Relaxed structures: P21/m In6S7(001) on R-3m Bi2Te3(0001)

2 cells of In6S7(001) on 4 of Bi2Te3(0001), with [010] along [10-10]; the film is strained by −2.1% and −3.8% in the plane and +3.3% along its normal. The learned potential PET-MAD placed the film on the substrate, for up to three pairs of terminations. DFT then relaxed up to 6 Å on each side of the interface, with the rest of the substrate held and the rest of the film rigid, and the same atoms of each slab alone.

The interface (24 Bi, 48 In, 56 S and 36 Te atoms), relaxed in r2SCAN+rVV10:
164
Lattice="0 7.6092 0 -8.7864 0 0 0 0 80.64" pbc="T T F"
Te -8.779 0.005 7.432
Te -4.386 0.005 7.432
Te -6.583 3.81 7.432
Te -2.189 3.81 7.432
Bi -6.583 1.273 9.139
Bi -2.19 1.273 9.139
Bi -8.78 5.078 9.139
Bi -4.386 5.078 9.139
Te -8.783 2.54 11.204
Te -4.39 2.54 11.204
Te -6.586 6.345 11.204
Te -2.193 6.345 11.204
Bi -4.393 0 13.24
Bi 0 0 13.24
Bi -6.59 3.805 13.24
Bi -2.197 3.805 13.24
Te -6.59 1.268 14.959
Te -2.197 1.268 14.959
Te -4.393 5.073 14.959
Te 0 5.073 14.959
Te -4.393 2.536 17.971
Te 0 2.536 17.971
Te -6.59 6.341 17.971
Te -2.197 6.341 17.971
Bi -4.393 0 19.691
Bi 0 0 19.691
Bi -6.59 3.805 19.691
Bi -2.197 3.805 19.691
Te -6.59 1.268 21.729
Te -2.197 1.268 21.729
Te -4.393 5.073 21.729
Te 0 5.073 21.729
Bi -4.393 2.536 23.767
Bi 0 2.536 23.767
Bi -6.59 6.341 23.767
Bi -2.197 6.341 23.767
Te -4.393 0 25.486
Te 0 0 25.486
Te -6.59 3.805 25.486
Te -2.197 3.805 25.486
Te -6.59 1.268 28.499
Te -2.197 1.268 28.499
Te -4.393 5.073 28.499
Te 0 5.073 28.499
Bi -4.393 2.536 30.218
Bi 0 2.536 30.218
Bi -6.59 6.341 30.218
Bi -2.197 6.341 30.218
Te -2.212 3.778 32.249
Te -4.383 0.001 32.271
Te -6.602 3.814 32.257
Te -8.773 7.6 32.267
Bi -6.606 1.248 34.303
Bi -2.17 1.243 34.347
Bi -0.024 5.021 34.289
Bi -4.383 5.067 34.286
Te -6.634 6.318 35.924
Te -4.347 2.522 36.007
Te -8.771 2.515 36.063
Te -2.217 6.318 36.054
S -5.988 0.576 38.738
S -5.997 4.361 38.727
In -4.477 2.467 39.68
In -4.491 6.269 39.707
S -2.761 0.557 39.911
S -2.764 4.37 39.904
In -7.223 0.567 40.915
In -7.229 4.361 40.905
In -1.049 0.557 41.742
In -1.053 4.361 41.742
S -5.851 2.468 41.898
S -5.862 6.265 41.9
S -1.749 2.459 43.273
S -1.746 6.264 43.272
In -4.217 0.57 43.529
In -4.217 4.371 43.533
S -7.627 0.548 44.622
S -7.627 4.353 44.622
In -0.289 2.449 45.488
In -0.289 6.254 45.488
S -4.734 2.469 45.744
S -4.734 6.273 45.744
In -6.176 0.575 46.723
In -6.176 4.379 46.723
S -1.768 0.561 46.766
S -1.768 4.366 46.766
S -7.766 2.433 47.842
S -7.766 6.237 47.842
In -3.352 2.421 47.887
In -3.352 6.226 47.887
S -4.794 0.529 48.868
S -4.794 4.333 48.868
In -0.454 0.541 49.117
In -0.454 4.346 49.117
S -1.901 2.444 49.988
S -1.901 6.249 49.988
S -7.717 0.542 51.247
In -5.172 2.442 51.202
S -7.717 4.347 51.247
In -5.172 6.246 51.202
In -8.589 2.447 52.669
In -8.589 6.252 52.669
S -3.634 0.553 52.983
S -3.634 4.358 52.983
In -2.214 2.466 53.936
In -2.214 6.27 53.936
S -6.678 2.447 54.441
S -6.678 6.252 54.441
In -5.046 0.543 55.185
In -5.046 4.348 55.185
S -0.641 0.541 55.909
S -0.641 4.346 55.909
S -3.522 2.454 56.095
S -3.522 6.259 56.095
In -7.903 2.45 56.818
In -7.903 6.255 56.818
S -6.272 0.545 57.565
S -6.272 4.35 57.565
In -1.951 0.529 58.063
In -1.951 4.334 58.063
S -0.53 2.442 59.017
S -0.53 6.247 59.017
In -4.361 0.543 59.335
In -4.361 4.348 59.335
In -7.786 0.55 60.8
S -5.236 2.451 60.756
In -7.786 4.355 60.8
S -5.236 6.255 60.756
S -2.259 0.548 62.015
S -2.259 4.353 62.015
In -3.707 2.449 62.881
In -3.707 6.254 62.881
S -8.152 2.469 63.137
S -8.152 6.273 63.137
In -0.808 0.575 64.115
In -0.808 4.379 64.115
S -5.186 0.561 64.159
S -5.186 4.366 64.159
S -2.398 2.433 65.235
S -2.398 6.237 65.235
In -6.77 2.421 65.28
In -6.77 6.226 65.28
S -8.212 0.529 66.261
S -8.212 4.333 66.261
In -3.873 0.541 66.51
In -3.873 4.346 66.51
S -5.32 2.444 67.381
S -5.32 6.249 67.381
In -0.026 2.422 68.405
In -0.026 6.227 68.405
S -2.449 0.536 68.766
S -2.449 4.34 68.766
S -7.173 0.533 70.067
S -7.173 4.338 70.067
In -3.227 2.438 70.246
In -3.227 6.243 70.246
In -5.826 2.436 71.102
In -5.826 6.24 71.102
S -1.505 2.439 72.071
S -1.505 6.244 72.071
In -8.565 0.537 72.231
In -8.565 4.341 72.231
S -7.086 2.439 73.262
S -7.086 6.244 73.262

The strained slab of P21/m In6S7(001) alone (48 In and 56 S atoms), relaxed in r2SCAN+rVV10:
104
Lattice="0 7.6092 0 -8.7864 0 0 0 0 48" pbc="T T F"
S -6.015 0.541 6.697
S -6.014 4.345 6.698
In -4.557 2.442 7.736
In -4.557 6.247 7.736
S -2.841 0.539 7.961
S -2.842 4.344 7.96
In -7.285 0.54 8.857
In -7.285 4.345 8.857
In -1.094 0.538 9.754
In -1.094 4.343 9.754
S -5.952 2.442 9.905
S -5.952 6.247 9.905
S -1.833 2.44 11.263
S -1.833 6.245 11.263
In -4.295 0.549 11.539
In -4.294 4.354 11.54
S -7.756 0.527 12.621
S -7.756 4.332 12.621
In -0.417 2.429 13.487
In -0.417 6.233 13.487
S -4.863 2.448 13.743
S -4.863 6.252 13.743
In -6.305 0.554 14.722
In -6.305 4.359 14.722
S -1.897 0.541 14.765
S -1.897 4.345 14.765
S -7.895 2.412 15.841
S -7.895 6.217 15.841
In -3.481 2.4 15.886
In -3.481 6.205 15.886
S -4.923 0.508 16.867
S -4.923 4.313 16.867
In -0.583 0.52 17.116
In -0.583 4.325 17.116
S -2.03 2.424 17.987
S -2.03 6.228 17.987
S -7.846 0.521 19.246
In -5.301 2.421 19.201
S -7.846 4.326 19.246
In -5.301 6.226 19.201
In -8.718 2.426 20.668
In -8.718 6.231 20.668
S -3.763 0.532 20.983
S -3.763 4.337 20.983
In -2.343 2.445 21.935
In -2.343 6.25 21.935
S -6.806 2.426 22.44
S -6.806 6.231 22.44
In -5.175 0.522 23.184
In -5.175 4.327 23.184
S -0.77 0.52 23.908
S -0.77 4.325 23.908
S -3.651 2.434 24.095
S -3.651 6.238 24.095
In -8.032 2.429 24.817
In -8.032 6.234 24.817
S -6.401 0.525 25.564
S -6.401 4.329 25.564
In -2.08 0.509 26.062
In -2.08 4.313 26.062
S -0.659 2.421 27.016
S -0.659 6.226 27.016
In -4.49 0.523 27.334
In -4.49 4.327 27.334
In -7.915 0.529 28.799
S -5.365 2.43 28.755
In -7.915 4.334 28.799
S -5.365 6.235 28.755
S -2.387 0.527 30.014
S -2.387 4.332 30.014
In -3.836 2.429 30.88
In -3.836 6.233 30.88
S -8.281 2.448 31.136
S -8.281 6.252 31.136
In -0.936 0.554 32.114
In -0.936 4.359 32.114
S -5.315 0.541 32.158
S -5.315 4.345 32.158
S -2.527 2.412 33.234
S -2.527 6.217 33.234
In -6.899 2.4 33.279
In -6.899 6.205 33.279
S -8.341 0.508 34.26
S -8.341 4.313 34.26
In -4.001 0.52 34.509
In -4.001 4.325 34.509
S -5.448 2.424 35.38
S -5.448 6.228 35.38
In -0.154 2.402 36.404
In -0.154 6.206 36.404
S -2.578 0.515 36.765
S -2.578 4.319 36.765
S -7.301 0.513 38.066
S -7.301 4.317 38.066
In -3.355 2.418 38.246
In -3.355 6.222 38.246
In -5.955 2.415 39.101
In -5.955 6.22 39.101
S -1.634 2.419 40.07
S -1.634 6.223 40.07
In -8.693 0.516 40.23
In -8.693 4.32 40.23
S -7.215 2.418 41.261
S -7.215 6.223 41.261
